Relaxed point defects in Na8Sn4O11 (P1)

Each is one defect in a periodic cell, named by the atoms that it adds and removes. Nearby atoms may have rearranged, and its site needn't be the most stable one. Unless it was free, the lattice is the bulk crystal's, which may come from another functional.

O in place of one Na atom (Na31O45Sn16, charge -3), loosely relaxed in r2SCAN:
92
Lattice="-5.4642 2.8368 -9.2313 1.8671 -11.4081 -0.0091 -10.0817 -5.7025 -0.0085" pbc="T T T"
Na -9.097 -8.583 -9.239
Na -3.603 -8.592 -9.189
Na -4.578 -2.917 -9.223
O -11.79 -12.704 -8.97
O -8.111 -1.299 -8.971
O -12.691 -7.007 -8.942
O -7.204 -7.03 -8.941
Sn -10.033 -11.653 -8.462
Sn -10.948 -5.96 -8.443
Sn -5.459 -5.95 -8.441
Sn -6.375 -0.26 -8.416
O -9.207 -4.786 -8.273
O -8.243 -10.483 -8.24
O -3.73 -4.777 -8.162
O -4.619 0.913 -8.233
Na -11.936 -9.024 -7.671
Na -6.43 -9.03 -7.642
Na -12.859 -3.32 -7.644
Na -7.313 -3.348 -7.641
O -11.141 -1.854 -7.479
O -10.183 -7.524 -7.291
O -5.559 -1.808 -7.278
O -4.741 -7.54 -7.249
Na -12.781 -12.159 -6.96
Na -8.164 -6.463 -6.934
Na -13.647 -6.434 -6.924
Na -9.147 -0.785 -6.896
O -10.897 -10.905 -6.713
O -5.216 -11.022 -6.568
O -11.675 -5.279 -6.616
O -6.256 -5.285 -6.611
Na -9.986 -3.568 -6.548
Na -9.164 -9.414 -6.305
Na -3.629 -9.372 -6.262
Na -4.553 -3.696 -6.28
O -7.969 -2.397 -5.708
O -12.585 -7.97 -5.575
O -1.763 -8.083 -5.544
O -7.127 -8.044 -5.52
Sn -10.116 -12.467 -5.274
Sn -10.825 -6.802 -5.311
Sn -5.362 -6.777 -5.308
Sn -6.345 -1.257 -5.328
Na -6.215 -9.983 -4.555
Na -11.802 -9.812 -4.625
Na -12.609 -4.207 -4.607
Na -7.336 -4.188 -4.526
O -10.446 -3.362 -4.536
O -9.905 -8.661 -4.265
O -5.37 -2.899 -4.316
O -4.441 -8.604 -4.245
Sn -3.695 -1.566 -3.871
Sn -7.398 -12.994 -3.767
Sn -8.272 -7.453 -3.828
Sn -2.767 -7.517 -3.757
O -1.394 -6.041 -3.68
O -5.26 -11.858 -3.625
O -11.943 -6.167 -3.591
O -6.636 -6.169 -3.584
O -9.525 -14.144 -3.543
Na -4.645 -4.724 -2.999
Na -9.226 -10.626 -2.888
Na -3.666 -10.509 -2.918
Na -10.197 -4.715 -2.816
O -2.95 -3.162 -2.663
O -7.504 -8.985 -2.615
O -2.07 -9.018 -2.574
O -8.441 -3.188 -2.564
Na -4.537 -13.543 -2.3
Na -5.515 -7.86 -2.296
Na -0.923 -2.162 -2.29
O -2.506 -12.379 -1.886
O -9 -6.773 -1.921
O -3.54 -6.767 -1.914
O -7.993 -12.324 -1.696
Na -6.258 -10.936 -1.56
Na -0.792 -10.763 -1.639
Na -1.76 -5.292 -1.553
Na -7.31 -5.181 -1.562
O -5.385 -3.731 -0.985
O -4.483 -9.483 -0.913
O 0.097 -3.787 -0.908
O 1.071 -9.534 -0.795
Sn -3.653 -2.573 -0.764
Sn -7.343 -13.969 -0.731
Sn -8.236 -8.334 -0.749
Sn -2.71 -8.316 -0.742
O -5.519 -12.951 -0.269
O -6.502 -7.267 -0.269
O -1.025 -7.249 -0.207
O -1.889 -1.56 -0.226
Na -4.596 -5.692 -0.083

O in place of one Na atom (Na31O45Sn16, charge -2, atomic moments summing to 0.8 μB), loosely relaxed in r2SCAN:
92
Lattice="-5.4642 2.8368 -9.2313 1.8671 -11.4081 -0.0091 -10.0817 -5.7025 -0.0085" pbc="T T T"
Na -9.096 -8.575 -9.237
Na -3.615 -8.587 -9.193
O -11.773 -12.706 -8.953
O -12.698 -7.012 -8.953
O -7.202 -7.025 -8.954
O -8.122 -1.311 -8.946
Sn -5.462 -5.941 -8.458
Sn -10.038 -11.651 -8.427
Sn -10.96 -5.959 -8.442
Sn -6.378 -0.264 -8.42
O -9.214 -4.786 -8.271
O -8.254 -10.486 -8.238
O -3.718 -4.765 -8.215
O -4.624 0.912 -8.241
Na -11.941 -9.024 -7.659
Na -6.426 -9.023 -7.648
Na -12.881 -3.308 -7.645
Na -7.317 -3.339 -7.613
O -10.2 -7.522 -7.278
O -4.739 -7.521 -7.269
O -11.17 -1.822 -7.308
O -5.585 -1.814 -7.276
Na -12.783 -12.143 -6.959
Na -13.656 -6.456 -6.948
Na -8.161 -6.464 -6.945
Na -9.119 -0.763 -6.894
O -5.228 -11.004 -6.577
O -10.857 -10.928 -6.647
O -11.697 -5.28 -6.608
O -6.244 -5.274 -6.614
Na -10.008 -3.626 -6.511
Na -9.144 -9.392 -6.299
Na -3.633 -9.348 -6.293
Na -4.551 -3.689 -6.296
O -12.62 -7.984 -5.554
O -1.748 -8.04 -5.573
O -7.961 -2.338 -5.605
O -7.134 -8.029 -5.528
Sn -10.079 -12.48 -5.267
Sn -10.843 -6.808 -5.31
Sn -5.36 -6.776 -5.317
Sn -6.281 -1.179 -5.309
Na -6.225 -9.941 -4.572
Na -11.791 -9.836 -4.609
Na -12.697 -4.253 -4.648
Na -7.239 -4.193 -4.544
O -10.404 -3.318 -4.458
O -9.914 -8.624 -4.275
O -4.437 -8.595 -4.27
O -5.333 -2.901 -4.286
Sn -7.294 -13.038 -3.806
Sn -2.75 -7.508 -3.775
Sn -8.259 -7.444 -3.821
Sn -3.678 -1.65 -3.831
O -9.685 -14.073 -3.736
O -1.312 -6.068 -3.681
O -5.409 -11.876 -3.602
O -6.616 -6.171 -3.581
O -1.924 -0.471 -3.589
Na -4.635 -4.763 -2.966
Na -9.233 -10.609 -2.909
Na -3.729 -10.509 -2.923
Na -10.167 -4.768 -2.815
O -7.503 -8.983 -2.621
O -2.093 -9.029 -2.591
O -8.394 -3.211 -2.576
O -2.931 -3.211 -2.628
Na -4.53 -13.555 -2.276
Na -5.506 -7.858 -2.296
Na -0.917 -2.164 -2.283
O -2.52 -12.412 -1.908
O -9 -6.762 -1.925
O -3.524 -6.755 -1.928
O -7.966 -12.37 -1.827
Na -0.813 -10.76 -1.646
Na -1.754 -5.289 -1.551
Na -7.299 -5.187 -1.553
Na -6.283 -10.921 -1.549
O -4.487 -9.479 -0.908
O -5.388 -3.753 -0.92
O 0.1 -3.783 -0.914
Sn -7.318 -13.983 -0.753
O 1.08 -9.517 -0.834
Sn -8.234 -8.326 -0.754
Sn -2.71 -8.312 -0.755
Sn -3.646 -2.589 -0.745
O -6.502 -7.257 -0.261
O -5.527 -12.95 -0.246
O -1.027 -7.24 -0.211
O -1.896 -1.564 -0.23
Na 0.89 -5.764 -0.055
Na -4.586 -5.706 -0.06

O in place of one Sn atom (Na32O45Sn15, charge +2), loosely relaxed in r2SCAN:
92
Lattice="-5.4642 2.8368 -9.2313 1.8671 -11.4081 -0.0091 -10.0817 -5.7025 -0.0085" pbc="T T T"
Na -8.915 -8.418 -9.189
Na -4.485 -2.822 -9.103
Na -5.456 2.743 -9.111
O -11.738 -12.738 -8.853
O -8.113 -1.273 -8.946
O -12.718 -7.04 -8.811
O -6.979 -7.317 -8.729
Sn -9.978 -11.629 -8.452
Sn -10.812 -5.933 -8.45
Sn -6.368 -0.284 -8.401
Sn -5.406 -6.279 -8.3
O -3.867 -4.856 -8.273
O -8.256 -10.475 -8.214
O -4.623 0.868 -8.181
Na -7.447 -3.521 -7.962
O -9.348 -4.708 -7.881
Na -11.909 -8.994 -7.704
Na -12.845 -3.367 -7.667
Na -6.347 -9.161 -7.545
O -5.697 -1.914 -7.242
O -11.131 -1.743 -7.189
O -4.557 -7.662 -7.061
O -10.207 -7.524 -7.139
Na -8.157 -6.419 -7.099
Na -9.058 -0.819 -6.962
Na -3.661 -0.775 -6.9
Na -2.696 -6.372 -6.837
O -5.215 -11.065 -6.488
O -10.683 -10.925 -6.544
O -6.126 -5.437 -6.502
O -11.756 -5.328 -6.481
Na -9.056 -9.272 -6.309
Na -4.532 -3.806 -6.19
Na -10.101 -3.576 -6.248
Na -3.499 -9.47 -6.145
O -11.804 -13.771 -5.647
Sn -10.203 -12.609 -5.469
O -2.711 -2.45 -5.548
O -8.139 -2.386 -5.472
O -7.128 -8.136 -5.428
Sn -11.167 -6.967 -5.444
Sn -5.355 -6.954 -5.261
Sn -6.349 -1.271 -5.324
O -3.645 -5.913 -4.699
Na -7.134 -4.308 -4.671
Na -12.605 -4.238 -4.664
Na -1.906 -4.328 -4.588
Na -6.063 -9.958 -4.465
O -8.944 -13.831 -4.408
O -9.841 -8.119 -4.371
O -4.421 -8.452 -4.169
O -5.454 -2.869 -4.245
Sn -3.765 -1.624 -3.785
Sn -7.144 -13.303 -3.675
O -10.913 -11.844 -3.74
Sn -2.597 -7.505 -3.704
O -11.922 -6.203 -3.691
O -5.617 -11.965 -3.606
Sn -8.022 -7.599 -3.647
O -6.485 -6.234 -3.603
O -1.756 -9.135 -3.006
Na -4.616 -4.696 -2.984
Na -9.183 -10.681 -2.735
Na -3.601 -10.328 -2.661
Na -10.163 -4.993 -2.723
O -2.927 -3.146 -2.635
O -7.465 -9.163 -2.541
O -8.438 -3.462 -2.549
Na -10.958 -7.799 -2.276
Na -4.511 -13.558 -2.209
Na -0.088 -7.883 -2.176
Na -5.205 -7.912 -2.072
O -8.02 -12.568 -1.937
O -2.537 -12.407 -1.883
O -8.875 -6.816 -1.94
O -3.028 -6.682 -1.821
Na -1.739 -4.87 -1.711
Na -0.965 -10.714 -1.586
Na -7.179 -5.28 -1.464
Na -6.319 -11.004 -1.434
O -1.776 -6.889 -0.967
O 1.053 -9.571 -0.875
O -9.942 -9.486 -0.904
O -5.354 -3.781 -0.879
O -4.678 -9.671 -0.848
Sn -7.32 -14.116 -0.674
Sn -3.623 -2.55 -0.714
Sn -8.174 -8.386 -0.639
O -6.485 -7.267 -0.251
O -5.62 -13.021 -0.236
O -1.849 -1.573 -0.204
Na -4.352 -5.813 -0.035

O in place of one Sn atom (Na32O45Sn15, charge -2), loosely relaxed in r2SCAN:
92
Lattice="-5.4642 2.8368 -9.2313 1.8671 -11.4081 -0.0091 -10.0817 -5.7025 -0.0085" pbc="T T T"
Na -9.204 -8.631 -9.155
Na -15.523 -2.859 -9.23
O -11.82 -12.734 -8.973
O -12.708 -6.994 -8.987
O -8.114 -1.307 -8.962
O -7.178 -7.012 -8.907
Sn -10.98 -5.922 -8.45
Sn -5.425 -5.938 -8.474
Sn -10.034 -11.681 -8.359
Sn -6.396 -0.259 -8.44
O -8.244 -10.477 -8.284
O -9.216 -4.788 -8.256
O -4.642 0.912 -8.259
O -3.727 -4.785 -8.249
Na -6.501 -9.092 -7.687
Na -11.926 -9.046 -7.742
Na -7.428 -3.282 -7.646
Na -12.857 -3.241 -7.56
O -11.071 -1.896 -7.568
O -10.245 -7.491 -7.282
O -5.627 -1.834 -7.292
O -4.729 -7.5 -7.212
Na -8.255 -6.464 -6.957
Na -13.702 -6.419 -6.958
Na -12.589 -12.242 -6.895
Na -7.377 -12.146 -6.84
O -10.904 -10.782 -6.798
O -5.226 -11.017 -6.586
O -11.673 -5.317 -6.557
O -6.167 -5.319 -6.551
Na -4.531 -3.634 -6.366
Na -3.684 -9.413 -6.304
Na -10.192 -3.444 -6.283
Na -9.02 -9.85 -6.035
O -7.285 -8.151 -5.619
O -2.643 -2.386 -5.602
O -8.041 -2.35 -5.565
O -1.965 -8.329 -5.537
Sn -10.989 -6.974 -5.389
Sn -5.675 -6.982 -5.447
Sn -6.332 -1.2 -5.321
O -8.022 -11.451 -4.767
Na -11.634 -10.064 -4.814
Na -12.504 -4.13 -4.657
Na -6.361 -10.028 -4.556
Na -7.256 -4.187 -4.512
O -4.477 -8.192 -4.351
O -10.053 -8.554 -4.329
O -5.351 -2.949 -4.341
O -8.803 -14.434 -4.169
Sn -7.357 -13.09 -3.876
Sn -8.395 -7.326 -3.858
Sn -3.716 -1.703 -3.856
Sn -2.539 -7.574 -3.797
O -6.416 -6.161 -3.723
O -1.91 -0.517 -3.686
O -5.442 -11.936 -3.592
O -1.265 -6.108 -3.51
Na -9.274 -10.602 -3.135
Na -3.67 -10.611 -2.867
Na -10.098 -4.772 -2.922
Na -4.642 -4.754 -2.944
O -7.561 -8.851 -2.683
O -8.353 -3.257 -2.598
O -2.953 -3.222 -2.641
O -1.966 -9.088 -2.548
Na -10.005 -13.532 -2.433
Na -5.518 -7.827 -2.314
Na -6.398 -2.169 -2.287
Na -0.95 -2.187 -2.297
O -3.501 -6.85 -1.97
O -8.05 -12.462 -1.916
O -2.518 -12.418 -1.949
O -9.024 -6.697 -1.904
Na -6.348 -10.97 -1.598
Na -0.794 -10.94 -1.571
Na -1.83 -5.193 -1.584
Na -7.247 -5.186 -1.515
O -5.4 -3.745 -1.007
O -4.484 -9.5 -0.921
O 1.023 -9.492 -0.918
O 0.091 -3.771 -0.94
Sn -7.262 -14.021 -0.782
Sn -8.265 -8.297 -0.782
Sn -2.74 -8.334 -0.726
Sn -3.692 -2.611 -0.747
O -5.543 -12.96 -0.342
O -6.515 -7.258 -0.273
O -1.915 -1.552 -0.258
O -1.008 -7.264 -0.244
Na -9.169 -11.419 -0.085
Na -4.584 -5.686 -0.052

O in place of one Sn atom (Na32O45Sn15, charge -4), relaxed in r2SCAN:
92
Lattice="-5.4642 2.8368 -9.2313 1.8671 -11.4081 -0.0091 -10.0817 -5.7025 -0.0085" pbc="T T T"
Na -9.186 -8.607 -9.18
Na -3.609 -8.56 -9.213
O -11.823 -12.726 -8.979
O -12.718 -7.014 -8.962
O -7.217 -7.022 -8.962
O -8.129 -1.311 -8.968
Sn -5.46 -5.955 -8.46
Sn -10.043 -11.676 -8.368
Sn -10.976 -5.928 -8.439
Sn -6.405 -0.276 -8.441
O -8.243 -10.462 -8.281
O -9.219 -4.785 -8.265
O -3.729 -4.782 -8.275
O -4.659 0.898 -8.265
Na -11.911 -9.026 -7.713
Na -6.483 -9.034 -7.637
Na -7.389 -3.347 -7.64
O -11.07 -1.892 -7.576
Na -12.876 -3.237 -7.545
O -10.224 -7.488 -7.294
O -4.751 -7.536 -7.312
O -5.614 -1.849 -7.299
Na -12.635 -12.215 -6.88
Na -7.369 -12.15 -6.856
Na -8.179 -6.478 -6.948
Na -13.684 -6.42 -6.934
O -10.895 -10.782 -6.8
O -5.245 -11.043 -6.606
O -11.7 -5.281 -6.589
O -6.254 -5.264 -6.648
Na -3.747 -9.403 -6.284
Na -4.525 -3.711 -6.325
Na -10.178 -3.465 -6.308
Na -9.02 -9.838 -6.04
O -1.994 -8.333 -5.576
O -12.635 -8.033 -5.567
O -8.03 -2.349 -5.577
O -7.115 -7.995 -5.532
Sn -10.858 -6.871 -5.339
Sn -5.339 -6.797 -5.309
Sn -6.311 -1.197 -5.322
O -8.002 -11.439 -4.788
Na -11.646 -10.077 -4.796
Na -10.666 -15.492 -4.659
Na -6.318 -9.99 -4.561
Na -7.243 -4.205 -4.552
O -9.955 -8.595 -4.299
O -5.346 -2.93 -4.331
O -8.786 -14.428 -4.195
O -4.502 -8.573 -4.209
Sn -7.344 -13.083 -3.885
Sn -2.68 -7.536 -3.868
Sn -3.69 -1.683 -3.862
Sn -8.271 -7.413 -3.848
O -5.46 -11.964 -3.594
O -6.607 -6.16 -3.574
O -1.943 -0.478 -3.635
O -1.284 -6.157 -3.497
Na -9.283 -10.629 -3.143
Na -3.722 -10.51 -2.96
Na -4.633 -4.784 -2.984
Na -10.097 -4.78 -2.933
O -1.984 -9.037 -2.583
O -7.537 -8.944 -2.619
O -8.36 -3.257 -2.598
O -2.951 -3.212 -2.635
Na -10.052 -13.517 -2.475
Na -5.525 -7.863 -2.299
Na -6.4 -2.17 -2.293
Na -0.938 -2.192 -2.316
O -2.536 -12.41 -1.957
O -8.059 -12.452 -1.936
O -3.562 -6.814 -1.934
O -9.029 -6.747 -1.935
Na -6.349 -10.953 -1.607
Na -0.829 -10.899 -1.597
Na -1.851 -5.23 -1.582
Na -7.261 -5.198 -1.521
O -5.403 -3.733 -1.006
O -4.505 -9.499 -0.917
O 1.011 -9.481 -0.943
O 0.075 -3.791 -0.935
Sn -7.289 -14.016 -0.788
Sn -8.269 -8.323 -0.766
Sn -2.748 -8.322 -0.767
Sn -3.695 -2.597 -0.752
O -5.556 -12.958 -0.345
O -6.537 -7.268 -0.262
O -1.008 -7.264 -0.284
O -1.921 -1.56 -0.257
Na -4.599 -5.698 -0.069
Na 0.894 -5.741 -0.069

O in place of one Sn atom (Na32O45Sn15, charge -3, atomic moments summing to 0.6 μB), loosely relaxed in r2SCAN:
92
Lattice="-5.4642 2.8368 -9.2313 1.8671 -11.4081 -0.0091 -10.0817 -5.7025 -0.0085" pbc="T T T"
Na -9.193 -8.615 -9.168
Na -3.591 -8.558 -9.221
O -11.823 -12.732 -8.976
O -12.712 -7.004 -8.975
O -8.124 -1.309 -8.966
O -7.198 -7.016 -8.939
Sn -5.447 -5.948 -8.468
Sn -10.04 -11.677 -8.372
Sn -10.98 -5.928 -8.442
Sn -6.404 -0.266 -8.44
O -8.241 -10.469 -8.286
O -9.216 -4.79 -8.265
O -3.729 -4.787 -8.267
O -4.651 0.906 -8.265
Na -6.485 -9.062 -7.654
Na -11.913 -9.039 -7.719
Na -7.411 -3.313 -7.644
Na -12.872 -3.233 -7.552
O -11.071 -1.895 -7.573
O -10.23 -7.489 -7.284
O -4.744 -7.522 -7.258
O -5.623 -1.842 -7.293
Na -8.21 -6.473 -6.952
Na -12.619 -12.225 -6.885
Na -13.691 -6.422 -6.95
Na -7.374 -12.148 -6.848
O -10.897 -10.788 -6.798
O -5.238 -11.032 -6.596
O -11.683 -5.301 -6.569
O -6.212 -5.303 -6.592
Na -3.717 -9.415 -6.294
Na -4.521 -3.676 -6.342
Na -10.183 -3.456 -6.296
Na -9.017 -9.845 -6.04
O -1.992 -8.323 -5.554
O -12.676 -8.059 -5.589
O -7.196 -8.064 -5.569
O -8.037 -2.35 -5.574
Sn -10.915 -6.922 -5.354
Sn -5.51 -6.899 -5.368
Sn -6.322 -1.196 -5.319
O -8.009 -11.446 -4.778
Na -11.642 -10.084 -4.807
Na -10.659 -15.507 -4.662
Na -6.345 -10.007 -4.551
Na -7.25 -4.193 -4.529
O -10.006 -8.583 -4.316
O -4.516 -8.414 -4.277
O -5.347 -2.939 -4.336
O -8.796 -14.422 -4.186
Sn -7.339 -13.085 -3.874
Sn -8.331 -7.372 -3.861
Sn -3.698 -1.692 -3.857
Sn -2.62 -7.549 -3.822
O -1.925 -0.494 -3.658
O -5.448 -11.946 -3.591
O -6.52 -6.173 -3.646
O -1.259 -6.142 -3.494
Na -9.279 -10.613 -3.142
Na -4.632 -4.775 -2.979
Na -3.697 -10.551 -2.92
Na -10.099 -4.774 -2.933
O -7.549 -8.897 -2.651
O -1.976 -9.058 -2.573
O -8.353 -3.262 -2.599
O -2.951 -3.219 -2.64
Na -10.03 -13.526 -2.451
Na -5.523 -7.853 -2.299
Na -6.4 -2.166 -2.29
Na -0.943 -2.19 -2.308
O -2.53 -12.406 -1.958
O -3.538 -6.823 -1.952
O -8.059 -12.454 -1.928
O -9.021 -6.716 -1.924
Na -6.35 -10.963 -1.6
Na -0.813 -10.917 -1.582
Na -1.84 -5.205 -1.585
Na -7.248 -5.193 -1.525
O -5.399 -3.737 -1.01
O -4.493 -9.497 -0.918
O 1.019 -9.485 -0.929
O 0.083 -3.777 -0.934
Sn -7.27 -14.017 -0.793
Sn -8.264 -8.309 -0.778
Sn -2.742 -8.326 -0.756
Sn -3.689 -2.6 -0.758
O -5.55 -12.954 -0.344
O -6.524 -7.262 -0.264
O -1.009 -7.261 -0.26
O -1.917 -1.552 -0.257
Na -9.177 -11.43 -0.083
Na -4.595 -5.694 -0.063
